Relaxed surfaces of Ta (Cmmm)

Miller indices refer to the conventional cell with roughly a = 5.3 Å, b = 19.8 Å, c = 5.3 Å. A slab's termination, or an adsorbate's site, needn't be the most stable one. Unless it was free, the lattice is the bulk crystal's, which may come from another functional.

A (241) slab (Ta75), relaxed in r2SCAN:
75
Lattice="11.4804 0 0 -3.6383 11.2734 0 0 0 24.7158" pbc="T T F"
Ta 2.8 5.508 7.799
Ta 2.056 10.571 7.824
Ta 3.683 1.315 8.038
Ta 9.83 2.599 7.958
Ta -0.337 5.424 7.994
Ta 1.314 0.007 8.057
Ta 5.536 5.593 8.094
Ta -2.151 7.935 8.079
Ta 6.838 9.739 8.092
Ta 6.352 2.851 8.197
Ta 4.371 8.412 8.169
Ta 1.174 2.832 8.691
Ta 1.381 7.704 8.673
Ta 8.368 5.037 8.803
Ta 8.189 0.091 8.868
Ta 0.017 9.86 9.555
Ta 3.633 3.576 9.704
Ta 7.037 7.15 9.775
Ta 10.766 0.906 9.992
Ta 5.566 1.141 10.118
Ta -2.833 9.622 10.142
Ta 8.142 2.556 10.204
Ta -0.937 3.979 10.243
Ta 1.392 5.368 10.22
Ta 3.928 6.779 10.209
Ta 2.888 9.569 10.273
Ta -1.264 6.98 10.473
Ta 2.461 0.757 10.661
Ta 5.92 4.387 10.763
Ta 5.789 9.305 10.827
Ta 1.291 2.812 11.799
Ta 1.153 7.773 11.764
Ta 8.193 0.1 11.865
Ta 8.321 5.15 11.997
Ta -1.088 9.533 12.293
Ta 1.351 10.99 12.318
Ta 4.132 2.52 12.358
Ta 9.872 2.52 12.358
Ta 3.275 5.323 12.398
Ta 5.714 6.78 12.422
Ta 8.053 8.157 12.358
Ta 7.785 11.163 12.719
Ta 6.973 2.228 12.917
Ta 0.071 4.94 12.85
Ta 3.473 8.541 12.952
Ta -1.163 7.008 13.888
Ta 2.345 0.653 13.953
Ta 5.803 4.283 14.055
Ta 5.89 9.333 14.243
Ta 1.739 6.744 14.443
Ta 9.202 1.061 14.473
Ta 0.122 2.484 14.511
Ta 0.698 9.534 14.506
Ta 3.235 10.945 14.496
Ta 2.698 3.899 14.598
Ta 7.459 6.692 14.574
Ta 8.979 4.134 14.724
Ta -2.411 9.163 14.94
Ta 4.632 1.464 15.011
Ta 4.609 6.453 15.161
Ta 0.075 4.949 15.847
Ta 11.377 0.003 15.913
Ta 7.091 2.208 16.024
Ta 3.245 8.609 16.043
Ta 1.913 2.189 16.518
Ta 0.255 7.902 16.547
Ta 9.269 6.575 16.623
Ta 6.777 8.378 16.636
Ta -0.91 10.721 16.622
Ta 4.581 3.725 16.678
Ta 6.95 5.033 16.659
Ta 4.963 10.889 16.722
Ta 9.915 2.441 16.758
Ta 2.57 5.742 16.892
Ta 1.826 10.805 16.917

A (201) slab (Ta75), relaxed in r2SCAN:
75
Lattice="11.4804 0 0 5.3688 10.1476 0 0 0 26.7977" pbc="T T F"
Ta 9.331 8.423 7.612
Ta 7.535 1.608 8.342
Ta 12.119 4.357 8.301
Ta 11.642 9.135 8.549
Ta 9.069 4.068 8.624
Ta 3.353 4.314 8.579
Ta 10.443 1.755 8.689
Ta 7.496 6.829 8.741
Ta 4.223 0.896 8.906
Ta 13.841 6.895 8.906
Ta 4.81 8.302 8.926
Ta 7.175 9.705 8.938
Ta 10.76 6.349 9.314
Ta 6.331 3.562 9.459
Ta 1.608 2.312 9.732
Ta 14.105 9.832 9.768
Ta 4.97 5.726 10.358
Ta 9.482 8.419 10.502
Ta 3.935 3.015 10.912
Ta 8.181 5.504 10.95
Ta 11.179 0.527 10.988
Ta 6.079 0.809 11.033
Ta 10.85 3.707 10.998
Ta 13.269 5.18 11.016
Ta 12.339 8.11 11.004
Ta 8.53 2.293 11.069
Ta 6.602 8.051 11.118
Ta 2.881 0.311 11.612
Ta 15.212 7.714 11.614
Ta 6.271 3.735 12.247
Ta 10.609 6.332 12.251
Ta 1.658 2.389 12.757
Ta 13.97 9.805 12.786
Ta 4.539 1.994 13.399
Ta 10.28 1.994 13.399
Ta 8.778 4.489 13.398
Ta 3.658 4.919 13.386
Ta 6.06 6.386 13.398
Ta 12.964 7.068 13.399
Ta 8.388 7.749 13.4
Ta 10.79 9.217 13.411
Ta 5.67 9.646 13.4
Ta 7.421 1.599 14.04
Ta 11.958 4.33 14.011
Ta 15.319 7.803 14.547
Ta 2.808 0.253 14.551
Ta 6.198 3.676 15.185
Ta 10.716 6.422 15.184
Ta 12.029 1.695 15.729
Ta 7.845 6.084 15.68
Ta 9.709 0.281 15.8
Ta 3 3.178 15.765
Ta 9.38 3.461 15.81
Ta 13.589 6.026 15.794
Ta 6.267 8.631 15.848
Ta 12.659 8.956 15.782
Ta 5.144 0.973 15.886
Ta 4.965 5.716 16.296
Ta 9.477 8.41 16.44
Ta 11.823 4.303 17.03
Ta 7.471 1.675 17.066
Ta 2.747 0.426 17.339
Ta 15.168 7.786 17.484
Ta 4.855 3.092 17.892
Ta 7.273 4.43 17.86
Ta 9.637 5.833 17.872
Ta 12.087 7.24 17.892
Ta 10.116 2.233 18.109
Ta 6.951 7.307 18.057
Ta 2.805 5 18.249
Ta 11.095 9.821 18.218
Ta 5.379 10.067 18.174
Ta 1.544 2.38 18.456
Ta 13.809 9.779 18.497
Ta 5.116 5.712 19.185

A (112) slab (Ta75), relaxed in r2SCAN with the first 27 atoms held:
75
Lattice="10.189 0 0 2.7867 11.5669 0 0 0 26.6607" pbc="T T F"
Ta 1.729 0.758 11.279
Ta 2.554 3.626 11.31
Ta 3.947 9.394 11.279
Ta 4.724 6.155 11.477
Ta 9.14 0.187 11.572
Ta 10.189 4.838 12.154
Ta 6.488 10.622 12.154
Ta 11.238 9.49 12.736
Ta 5.465 3.522 12.831
Ta 6.242 0.283 13.029
Ta 7.635 6.051 12.999
Ta 8.46 8.919 13.03
Ta 8.195 2.864 13.17
Ta 5.791 8.335 13.33
Ta 0.6 2.239 13.491
Ta 2.554 4.82 13.631
Ta 3.122 7.751 13.631
Ta 3.947 10.619 13.662
Ta 3.331 1.581 13.829
Ta 10.534 7.18 13.924
Ta 8.796 0.265 14.506
Ta 5.095 6.048 14.506
Ta 9.844 4.916 15.089
Ta 6.858 10.515 15.183
Ta 6.242 1.477 15.351
Ta 7.067 4.345 15.382
Ta 7.635 7.276 15.382
Ta 6.422 8.484 7.597
Ta 8.402 6.564 8.265
Ta 11.256 7.268 8.298
Ta 7.684 3.351 8.41
Ta 8.883 9.241 8.405
Ta 5.541 0.995 8.481
Ta 5.858 5.933 8.493
Ta 8.16 0.392 8.717
Ta 3.056 5.296 8.842
Ta 2.483 2.187 8.993
Ta 4.034 7.975 9.032
Ta 3.374 11.272 9.006
Ta 6.155 10.663 9.341
Ta 10.517 4.951 9.409
Ta 5.065 3.658 9.734
Ta 11.58 9.38 9.83
Ta 9.866 2.478 10.238
Ta 6.822 8.074 10.476
Ta 7.652 4.926 10.578
Ta 9.035 10.588 10.644
Ta 7.061 1.969 10.743
Ta 9.57 7.43 10.828
Ta 4.393 1.367 10.999
Ta 2.013 6.807 11.142
Ta 9.581 9.888 15.528
Ta 4.415 3.714 15.655
Ta 12.21 9.259 15.845
Ta 1.765 3.125 15.922
Ta 1.142 0.188 16.055
Ta 2.548 6.08 16.067
Ta 9.128 2.593 16.234
Ta 4.751 8.582 16.209
Ta 3.714 1.408 16.945
Ta 10.171 7.269 16.873
Ta 8.42 0.261 17.312
Ta 5.41 5.947 17.279
Ta 7.679 8.727 17.59
Ta 6.411 2.882 17.729
Ta 8.24 5.171 17.721
Ta 8.474 11.36 17.831
Ta 10.758 4.581 17.975
Ta 5.748 10.604 18.112
Ta 3.344 4.085 18.161
Ta 2.734 7.608 18.184
Ta 0.997 1.71 18.299
Ta 10.585 9.378 18.375
Ta 3.091 10.292 18.37
Ta 8.797 2.605 19.051

A (171) slab (Ta75), relaxed in r2SCAN with the first 24 atoms held:
75
Lattice="7.5085 0 0 1.7812 16.4123 0 0 0 25.7093" pbc="T T F"
Ta 2.818 6.637 10.954
Ta 0.971 2.063 11.072
Ta 4.645 14.099 11.511
Ta 6.537 9.723 11.949
Ta 4.69 5.149 12.067
Ta 6.592 0.541 12.212
Ta 1.863 8.901 12.398
Ta 1.891 4.39 12.635
Ta 7.508 6.698 12.586
Ta 3.727 11.399 12.602
Ta 6.536 12.596 12.635
Ta 3.782 2.082 12.684
Ta 1.836 13.794 12.669
Ta 3.699 16.291 12.873
Ta 4.698 8.24 13.059
Ta 6.6 3.631 13.203
Ta 6.534 15.47 13.322
Ta 8.426 11.094 13.76
Ta 2.81 6.717 14.199
Ta 0.963 2.144 14.317
Ta 4.646 13.948 14.461
Ta 5.645 5.896 14.647
Ta 3.782 3.693 14.836
Ta 7.508 8.393 14.851
Ta 6.407 16.003 7.697
Ta 4.232 11.038 7.867
Ta 6.931 6.553 8.003
Ta 1.654 14.728 7.973
Ta 4.448 2.287 8.109
Ta 1.756 10.195 8.184
Ta 1.958 0.883 8.35
Ta 2.006 5.725 8.273
Ta 3.852 7.923 8.313
Ta 7.455 12.489 8.274
Ta 7.612 3.405 8.412
Ta 4.777 14.32 8.74
Ta 6.4 9.616 8.798
Ta 4.861 5.153 9.019
Ta 6.576 0.737 9.155
Ta 2.718 12.712 9.658
Ta 0.934 8.117 9.807
Ta 2.818 3.576 9.955
Ta 5.565 11.907 10.103
Ta 3.693 9.658 10.337
Ta 7.463 14.416 10.313
Ta 3.794 0.413 10.431
Ta 7.609 5.101 10.427
Ta 5.663 7.413 10.435
Ta 2.713 15.59 10.351
Ta 5.643 2.857 10.551
Ta 8.417 11.22 10.796
Ta 5.683 1.379 14.829
Ta 5.586 10.81 14.907
Ta 1.876 15.507 14.948
Ta 2.818 9.581 14.952
Ta 7.484 13.281 15.161
Ta 0.921 5.187 15.254
Ta 2.907 0.63 15.407
Ta 2.841 12.466 15.572
Ta 4.678 8.083 16.084
Ta 6.524 3.688 16.426
Ta 8.264 10.892 16.526
Ta 6.69 15.572 16.477
Ta 1.887 2.945 16.921
Ta 3.601 5.358 16.883
Ta 1.791 7.655 16.925
Ta 7.337 0.784 17.04
Ta 3.804 14.974 17.043
Ta 5.633 12.61 17.066
Ta 6.649 6.588 17.173
Ta 4.561 1.989 17.293
Ta 3.77 10.499 17.356
Ta 8.825 14.123 17.412
Ta 6.301 9.669 17.569
Ta 1.09 5.155 18.138

A (021) slab (Ta45), relaxed in r2SCAN with the first 15 atoms held:
45
Lattice="5.3286 0 0 2.6643 11.1669 0 0 0 28.0384" pbc="T T F"
Ta 5.329 9.83 12.109
Ta 2.664 1.937 12.388
Ta 1.346 4.902 12.461
Ta 3.983 4.902 12.461
Ta 2.664 7.867 12.535
Ta 2.664 11.141 12.814
Ta 5.329 7.115 13.652
Ta 5.329 2.466 14.154
Ta 2.664 0.701 14.687
Ta 2.664 3.649 14.791
Ta 3.996 9.233 14.791
Ta 6.661 9.233 14.791
Ta 2.664 6.598 14.895
Ta 5.329 4.833 15.427
Ta 5.329 0.183 15.93
Ta 2.664 1.105 7.747
Ta 2.664 4.827 7.777
Ta 2.664 10.685 7.885
Ta 3.986 7.333 8.043
Ta 6.672 7.333 8.043
Ta 5.329 2.382 8.423
Ta 5.329 9.652 8.865
Ta 5.329 5.007 9.341
Ta 2.664 3.171 9.861
Ta 1.336 0.547 10.213
Ta 3.993 0.547 10.213
Ta 2.664 6.136 10.207
Ta 2.664 9.089 10.156
Ta 5.329 7.349 10.751
Ta 5.329 2.73 11.263
Ta 5.329 7.336 16.801
Ta 1.345 2.412 17.145
Ta 3.983 2.412 17.145
Ta 5.329 10.664 17.089
Ta 2.664 5.354 17.241
Ta 2.664 8.617 17.499
Ta 5.329 4.693 18.317
Ta 5.329 0.061 18.648
Ta 5.329 9.147 19.23
Ta 2.664 1.077 19.484
Ta 2.664 3.83 19.497
Ta 3.932 6.723 19.538
Ta 6.725 6.723 19.538
Ta 5.329 2.483 19.846
Ta 2.664 9.086 20.321

A (132) slab (Ta75), relaxed in r2SCAN with the first 26 atoms held:
75
Lattice="11.4804 0 0 -4.9107 10.8372 0 0 0 25.584" pbc="T T F"
Ta 8.13 1.058 10.887
Ta 4.836 4.774 10.993
Ta 0.247 5.295 11.45
Ta 7.138 5.817 11.906
Ta 3.844 9.532 12.012
Ta 10.595 0.852 12.304
Ta 7.034 9.027 12.334
Ta -1.262 9.833 12.26
Ta 9.473 3.618 12.363
Ta 0.865 2.955 12.564
Ta 6.605 2.955 12.564
Ta 3.738 2.293 12.764
Ta 2.616 5.059 12.824
Ta 1.266 7.721 12.793
Ta -1.919 6.915 12.868
Ta 4.456 7.216 13.115
Ta 6.073 0.094 13.221
Ta 1.484 0.615 13.678
Ta 8.375 1.137 14.134
Ta 5.081 4.852 14.24
Ta -0.025 5.153 14.488
Ta 6.921 7.009 14.532
Ta 8.271 4.347 14.562
Ta 5.799 9.775 14.592
Ta -2.809 9.113 14.792
Ta 2.931 9.113 14.792
Ta 9.484 3.97 7.801
Ta -3.354 10.29 7.821
Ta 6.238 8.337 7.871
Ta 3.313 1.65 8.049
Ta 0.627 2.131 8.002
Ta -1.882 7.397 7.969
Ta 1.101 8.305 8.109
Ta 9.245 1.279 8.164
Ta 5.147 3.553 8.332
Ta 6.399 0.715 8.4
Ta 4.004 6.115 8.451
Ta 0.412 5.385 8.66
Ta 6.899 5.863 8.837
Ta 3.546 9.329 8.939
Ta -0.989 10.037 9.15
Ta 5.935 10.498 9.721
Ta 7.49 3.347 9.78
Ta 2.425 3.689 10.003
Ta -0.75 2.827 10.092
Ta -2.124 5.517 10.07
Ta -3.243 8.368 10.08
Ta 5.367 7.634 10.385
Ta -0.417 7.659 10.377
Ta 4.937 1.608 10.503
Ta 2.486 6.925 10.459
Ta 1.829 0.78 10.61
Ta 1.34 9.753 10.633
Ta 2.469 3.092 15.038
Ta 0.048 8.39 15.021
Ta 3.843 0.399 15.087
Ta -0.693 2.25 15.076
Ta 5.749 2.552 15.343
Ta 2.368 6.249 15.433
Ta -2.203 6.746 15.973
Ta 4.728 7.381 16.212
Ta 6.298 0.047 16.311
Ta 1.187 0.569 16.528
Ta 6.805 5.209 16.71
Ta 4.485 10.624 16.742
Ta 8.185 2.332 16.835
Ta 4.031 4.582 16.951
Ta 7.026 8.606 17
Ta -1.612 4.332 17.064
Ta 1.074 3.713 17.172
Ta -1.197 9.351 17.179
Ta 3.688 1.924 17.316
Ta 0.124 6.578 17.335
Ta 1.993 8.433 17.295
Ta -0.788 1.865 18.011

A (170) slab (Ta75), relaxed in r2SCAN with the first 22 atoms held:
75
Lattice="5.2899 0 0 0 21.0843 0 0 0 27.0645" pbc="T T F"
Ta 1.305 17.857 11.323
Ta 3.985 17.857 11.323
Ta 2.645 13.076 11.793
Ta 2.645 8.381 12.158
Ta 2.645 3.724 12.421
Ta 2.645 20.152 12.684
Ta 2.645 15.457 13.049
Ta 1.305 10.676 13.519
Ta 3.985 10.676 13.519
Ta 0 7.607 13.627
Ta 0 13.64 13.609
Ta 0 4.556 13.701
Ta 2.645 6.081 13.664
Ta 0 16.623 13.664
Ta 0 19.607 13.718
Ta 1.305 1.487 13.809
Ta 3.985 1.487 13.809
Ta 2.645 17.79 14.279
Ta 2.645 13.095 14.644
Ta 2.645 8.438 14.906
Ta 2.645 3.781 15.169
Ta 2.645 20.17 15.534
Ta 2.645 15.233 7.564
Ta 2.645 10.751 7.803
Ta 2.645 5.891 8.251
Ta 2.645 17.717 8.537
Ta 0 7.258 8.648
Ta 0 4.465 8.699
Ta 1.231 1.224 8.814
Ta 4.059 1.224 8.814
Ta 0 10.417 8.758
Ta 0 19.295 8.847
Ta 0 16.267 8.904
Ta 1.341 13.154 9.054
Ta 3.949 13.154 9.054
Ta 2.645 8.291 9.359
Ta 2.645 3.618 9.619
Ta 2.645 20.04 9.841
Ta 2.645 15.493 10.181
Ta 2.645 10.738 10.513
Ta 1.31 5.952 10.991
Ta 3.98 5.952 10.991
Ta 0 8.86 11.042
Ta 0 2.958 11.098
Ta 2.645 1.349 11.218
Ta 0 11.857 11.243
Ta 0 20.889 11.214
Ta 0 14.895 11.257
Ta 0 0.298 16.043
Ta 1.316 15.373 16.005
Ta 3.974 15.373 16.005
Ta 2.645 10.801 16.106
Ta 0 12.348 16.104
Ta 0 18.308 16.115
Ta 0 9.206 16.222
Ta 0 3.322 16.266
Ta 1.308 6.216 16.341
Ta 3.982 6.216 16.341
Ta 2.645 1.45 16.79
Ta 2.645 17.739 17.301
Ta 2.645 13.178 17.468
Ta 2.645 8.537 17.706
Ta 2.645 3.885 17.966
Ta 1.361 20.221 18.249
Ta 3.928 20.221 18.249
Ta 0 16.787 18.325
Ta 0 1.77 18.512
Ta 1.228 10.916 18.514
Ta 4.062 10.916 18.514
Ta 0 13.961 18.457
Ta 0 7.715 18.636
Ta 0 4.921 18.682
Ta 2.645 15.489 18.74
Ta 2.645 6.278 19.086
Ta 2.645 1.462 19.535

A (131) slab (Ta60), relaxed in r2SCAN with the first 22 atoms held:
60
Lattice="7.5085 0 0 1.836 11.3326 0 0 0 27.6197" pbc="T T F"
Ta 2.864 1.003 11.514
Ta 1.918 3.556 11.894
Ta 8.48 9.438 12.004
Ta 3.782 7.835 12.182
Ta 8.472 6.207 12.32
Ta 4.753 2.98 12.632
Ta 7.563 1.182 12.698
Ta 4.754 0.07 13.143
Ta 5.672 5.736 13.143
Ta 3.782 10.29 13.588
Ta 6.592 8.493 13.654
Ta 2.873 5.265 13.966
Ta 7.563 3.638 14.104
Ta 2.865 2.035 14.282
Ta 1.918 7.917 14.392
Ta 8.481 10.47 14.772
Ta 5.7 1.69 15.152
Ta 4.753 7.572 15.262
Ta 7.563 5.97 15.44
Ta 4.745 4.342 15.578
Ta 1.026 1.115 15.89
Ta 5.672 10.65 15.956
Ta 2.53 9.04 7.723
Ta 0.178 0.247 7.931
Ta 7.72 7.126 7.918
Ta 3.025 6.026 7.989
Ta 6.17 2.651 8.387
Ta 5.642 5.329 8.588
Ta 3.128 0.032 8.812
Ta 4.704 8.128 9.046
Ta 7.586 9.577 9.097
Ta 1.041 4.912 9.458
Ta 3.725 3.037 9.57
Ta 0.945 1.923 9.772
Ta 1.963 7.609 10.022
Ta 5.693 0.794 10.387
Ta 2.847 10.394 10.378
Ta 6.605 7.071 10.664
Ta 3.855 5.499 10.822
Ta 6.579 3.896 10.961
Ta 5.643 9.771 11.114
Ta 1.93 3.862 16.371
Ta 2.882 9.561 16.414
Ta 7.532 8.41 16.82
Ta 2.799 6.62 16.868
Ta 6.676 3.388 17.197
Ta 3.801 1.758 17.36
Ta 6.603 0.16 17.534
Ta 5.675 6.123 17.687
Ta 4.756 8.632 18.102
Ta 3.778 4.181 18.548
Ta 0.946 5.602 18.521
Ta 3.796 11.208 18.479
Ta 1.13 2.524 18.801
Ta 1.811 8.802 18.94
Ta 6.584 10.372 18.97
Ta 5.763 1.932 19.448
Ta 3.486 6.588 19.64
Ta 6.919 7.63 19.655
Ta 6.349 4.456 19.833

A (010) slab (Ta30), relaxed in r2SCAN with the first 15 atoms held:
30
Lattice="5.2899 0 0 0 5.3286 0 0 0 33.042" pbc="T T F"
Ta 2.645 2.664 12.609
Ta 1.305 0 12.742
Ta 3.985 0 12.742
Ta 0 2.664 14.269
Ta 2.645 1.332 15.013
Ta 2.645 3.996 15.013
Ta 0 0 15.757
Ta 1.305 2.664 17.285
Ta 3.985 2.664 17.285
Ta 2.645 0 17.418
Ta 0 0 18.587
Ta 2.645 1.346 19.93
Ta 0 2.664 19.93
Ta 2.645 3.983 19.93
Ta 0 0 21.274
Ta 2.645 2.664 7.402
Ta 1.367 0 7.715
Ta 3.923 0 7.715
Ta 0 2.664 8.678
Ta 2.645 1.335 10.05
Ta 2.645 3.993 10.05
Ta 0 0 10.184
Ta 0 2.664 11.434
Ta 2.645 0 22.517
Ta 1.317 2.664 22.565
Ta 3.973 2.664 22.565
Ta 0 0 23.994
Ta 2.645 1.385 24.921
Ta 2.645 3.944 24.921
Ta 0 2.664 25.239

A (120) slab (Ta75), relaxed in r2SCAN with the first 28 atoms held:
75
Lattice="5.2899 0 0 0 22.3707 0 0 0 26.2581" pbc="T T F"
Ta 2.645 15.933 10.938
Ta 2.645 1.91 10.976
Ta 2.645 7.497 10.964
Ta 2.645 13.083 10.952
Ta 2.645 18.682 10.964
Ta 2.645 21.431 10.99
Ta 1.305 10.128 11.053
Ta 3.985 10.128 11.053
Ta 0 14.905 11.495
Ta 0 19.971 11.78
Ta 0 2.539 12.135
Ta 0 7.477 12.49
Ta 0 12.542 12.775
Ta 1.305 17.319 13.217
Ta 3.985 17.319 13.217
Ta 2.645 3.167 13.295
Ta 2.645 6.017 13.281
Ta 2.645 8.766 13.306
Ta 2.645 11.515 13.332
Ta 2.645 14.365 13.318
Ta 2.645 19.951 13.306
Ta 1.305 0.212 13.396
Ta 3.985 0.212 13.396
Ta 0 4.989 13.838
Ta 0 10.055 14.123
Ta 0 14.993 14.478
Ta 0 19.931 14.832
Ta 0 2.626 15.118
Ta 0 0.095 7.706
Ta 0 5.007 8.236
Ta 0 10.194 8.392
Ta 2.645 3.54 8.504
Ta 2.645 6.173 8.53
Ta 2.645 17.405 8.521
Ta 2.645 0.486 8.603
Ta 2.645 8.956 8.588
Ta 2.645 11.611 8.68
Ta 1.303 14.858 8.793
Ta 3.987 14.858 8.793
Ta 1.28 20.12 8.931
Ta 4.01 20.12 8.931
Ta 0 2.555 9.278
Ta 0 7.566 9.587
Ta 0 12.463 9.792
Ta 0 17.383 10.07
Ta 0 0.118 10.443
Ta 1.316 4.851 10.887
Ta 3.974 4.851 10.887
Ta 1.313 7.402 15.577
Ta 3.977 7.402 15.577
Ta 2.645 18.418 15.569
Ta 2.645 21.237 15.625
Ta 2.645 1.56 15.653
Ta 2.645 4.472 15.679
Ta 2.645 10.031 15.691
Ta 1.31 12.633 15.709
Ta 3.98 12.633 15.709
Ta 2.645 15.484 15.789
Ta 0 17.418 16.349
Ta 0 0.114 16.541
Ta 0 5.065 16.825
Ta 0 9.969 17.048
Ta 0 14.886 17.256
Ta 1.312 19.84 17.649
Ta 3.978 19.84 17.649
Ta 1.307 2.663 17.808
Ta 3.983 2.663 17.808
Ta 2.645 17.07 17.889
Ta 2.645 5.916 17.951
Ta 2.645 0.115 18.082
Ta 2.645 8.563 18.057
Ta 2.645 11.332 18.09
Ta 2.645 13.924 18.135
Ta 0 7.324 18.236
Ta 0 12.525 18.392

A (192) slab (Ta105), relaxed in r2SCAN with the first 38 atoms held:
105
Lattice="11.8979 0 0 2.3173 14.5044 0 0 0 25.9315" pbc="T T F"
Ta 9.442 8.667 11.032
Ta 11.823 10.879 11.245
Ta 0.546 0.339 11.301
Ta 6.51 0.361 11.323
Ta 3.528 0.26 11.41
Ta 2.317 5.007 11.505
Ta 9.46 4.067 11.65
Ta 4.704 3.127 11.796
Ta 3.493 7.874 11.891
Ta 6.475 7.795 11.999
Ta 12.409 7.772 11.978
Ta 9.413 11.759 12.056
Ta 11.794 13.971 12.269
Ta 7.073 4.938 12.454
Ta 2.283 12.19 12.454
Ta 4.669 10.408 12.638
Ta 1.737 2.103 12.929
Ta 7.671 2.08 12.908
Ta 7.051 12.621 12.851
Ta 10.653 2.001 13.016
Ta 9.442 6.748 13.111
Ta 4.687 5.808 13.257
Ta 11.829 4.868 13.402
Ta 10.618 9.615 13.497
Ta 1.703 9.537 13.606
Ta 7.636 9.514 13.585
Ta 4.64 13.5 13.662
Ta 4.704 1.208 13.875
Ta 2.3 6.679 14.06
Ta 9.408 13.931 14.06
Ta 11.794 12.149 14.244
Ta 2.898 3.821 14.514
Ta 8.862 3.844 14.535
Ta 14.175 14.362 14.457
Ta 5.88 3.743 14.623
Ta 4.669 8.49 14.717
Ta 11.811 7.55 14.863
Ta 7.056 6.609 15.009
Ta 2.345 9.086 7.74
Ta 4.595 6.946 7.795
Ta 12.173 14.433 7.922
Ta 6.749 5.394 8.083
Ta 3.342 11.512 8.128
Ta 9.63 7.417 8.334
Ta 12.322 11.105 8.295
Ta 6.086 11.226 8.332
Ta 7.343 0.96 8.534
Ta 11.928 1.543 8.639
Ta 1.041 4.594 8.695
Ta 3.997 4.286 8.831
Ta 4.696 14.083 8.826
Ta 9.78 3.882 8.886
Ta 7.137 8.261 8.964
Ta 4.761 1.423 9.12
Ta 9.41 10.493 9.091
Ta 11.856 8.659 9.301
Ta 2.383 7.012 9.457
Ta 4.698 9.179 9.62
Ta 7.519 13.095 9.741
Ta 10.58 13.072 9.665
Ta 13.56 13.051 9.782
Ta 2.398 2.365 9.968
Ta 6.986 3.316 9.985
Ta 8.249 6.069 10.226
Ta 9.471 1.391 10.287
Ta 11.199 6.014 10.339
Ta 5.219 6.021 10.384
Ta 2.293 10.03 10.475
Ta 4.614 12.194 10.654
Ta 11.871 3.222 10.822
Ta 7.06 10.447 10.832
Ta 5.809 11.299 15.131
Ta 2.865 11.283 15.207
Ta 8.841 11.318 15.21
Ta 9.462 0.721 15.279
Ta 11.802 2.935 15.449
Ta 2.289 1.116 15.628
Ta 9.407 8.41 15.711
Ta 7.058 13.885 15.814
Ta 7.029 1.533 16.061
Ta 4.196 5.633 16.088
Ta 10.135 5.561 16.156
Ta 11.82 10.246 16.196
Ta 1.153 5.558 16.386
Ta 2.347 8.355 16.513
Ta 7.023 9.284 16.538
Ta 4.586 2.418 16.715
Ta 4.12 13.008 16.82
Ta 12.937 13.006 16.841
Ta 9.963 13.147 16.802
Ta 6.85 4.648 17.063
Ta 9.347 2.956 17.177
Ta 11.799 1.035 17.366
Ta 4.57 10.153 17.364
Ta 2.102 3.186 17.454
Ta 5.494 7.284 17.523
Ta 11.5 7.754 17.569
Ta 8.252 6.997 17.722
Ta 7.078 12.06 17.713
Ta 9.437 10.247 17.8
Ta 2.077 10.763 17.9
Ta 9.104 0.463 18.135
Ta 11.567 3.998 18.116
Ta 3.293 0.319 18.165
Ta 5.924 0.239 18.304

A (281) slab (Ta90), relaxed in r2SCAN with the first 36 atoms held:
90
Lattice="11.8459 0 0 1.129 13.6862 0 0 0 24.8761" pbc="T T F"
Ta 0.634 5.636 10.578
Ta 6.557 5.636 10.578
Ta 4.166 12.47 10.587
Ta 7.121 12.479 10.578
Ta 10.077 12.487 10.569
Ta 1.231 8.514 10.87
Ta 9.551 1.94 11.13
Ta 3.595 6.171 11.096
Ta 5.958 8.191 11.395
Ta 8.32 9.858 11.353
Ta 2.432 1.425 11.471
Ta 1.198 13.444 11.513
Ta 10.684 7.676 11.736
Ta 4.794 3.446 11.77
Ta 7.158 1.102 11.996
Ta 1.832 3.981 12.288
Ta 7.755 3.981 12.288
Ta 2.397 10.824 12.288
Ta 5.352 10.832 12.279
Ta 11.287 10.815 12.297
Ta 8.353 6.86 12.58
Ta 4.827 0.285 12.84
Ta 10.717 4.516 12.806
Ta 1.233 6.536 13.105
Ta 3.595 8.203 13.063
Ta 8.32 11.789 13.222
Ta 10.682 13.457 13.18
Ta 5.96 6.021 13.446
Ta 11.915 1.791 13.48
Ta 3.563 13.133 13.706
Ta 3.031 2.326 13.998
Ta 8.954 2.326 13.998
Ta 6.563 9.161 14.006
Ta 9.518 9.169 13.998
Ta 12.474 9.177 13.989
Ta 3.628 5.205 14.289
Ta 10.861 12.005 7.886
Ta 7.651 5.425 8.112
Ta 1.338 9.216 8.125
Ta 3.579 11.398 8.062
Ta 11.729 4.41 8.234
Ta 5.79 12.859 8.166
Ta 9.447 2.823 8.285
Ta 8.458 11.065 8.522
Ta 2.318 6.617 8.627
Ta 4.846 4.625 8.706
Ta 11.194 7.19 8.733
Ta 5.294 7.341 8.731
Ta 7.758 0.411 8.826
Ta 2.017 0.592 8.83
Ta 10.831 0.518 8.954
Ta 6.028 10.229 9.34
Ta 8.258 7.814 9.528
Ta 2.606 3.651 9.591
Ta 10.68 9.705 9.556
Ta 7.156 3.06 9.675
Ta 1.206 11.438 9.676
Ta 4.715 1.327 9.795
Ta 3.61 9.296 10.043
Ta 9.557 5.05 10.143
Ta 11.949 2.736 10.33
Ta 5.929 2.952 14.415
Ta 1.2 12.327 14.491
Ta 10.749 6.599 14.773
Ta 3.546 10.226 14.82
Ta 5.96 11.881 14.835
Ta 8.304 4.923 14.854
Ta 1.169 4.363 15.134
Ta 7.187 0.057 15.164
Ta 10.714 11.434 15.395
Ta 1.77 7.388 15.69
Ta 4.704 7.578 15.665
Ta 10.096 0.637 15.838
Ta 4.405 0.756 15.771
Ta 7.857 7.608 15.78
Ta 10.581 3.569 15.866
Ta 1.213 1.162 15.982
Ta 8.2 10.582 16.073
Ta 5.917 5.208 16.306
Ta 7.704 2.633 16.449
Ta 3.727 3.29 16.508
Ta 10.724 8.682 16.538
Ta 1.428 10.247 16.612
Ta 3.619 12.344 16.566
Ta 5.598 9.996 16.817
Ta 3.244 5.729 17.15
Ta 11.931 5.848 17.246
Ta 9.346 5.875 17.18
Ta 12.754 12.741 17.3
Ta 6.605 12.505 17.364
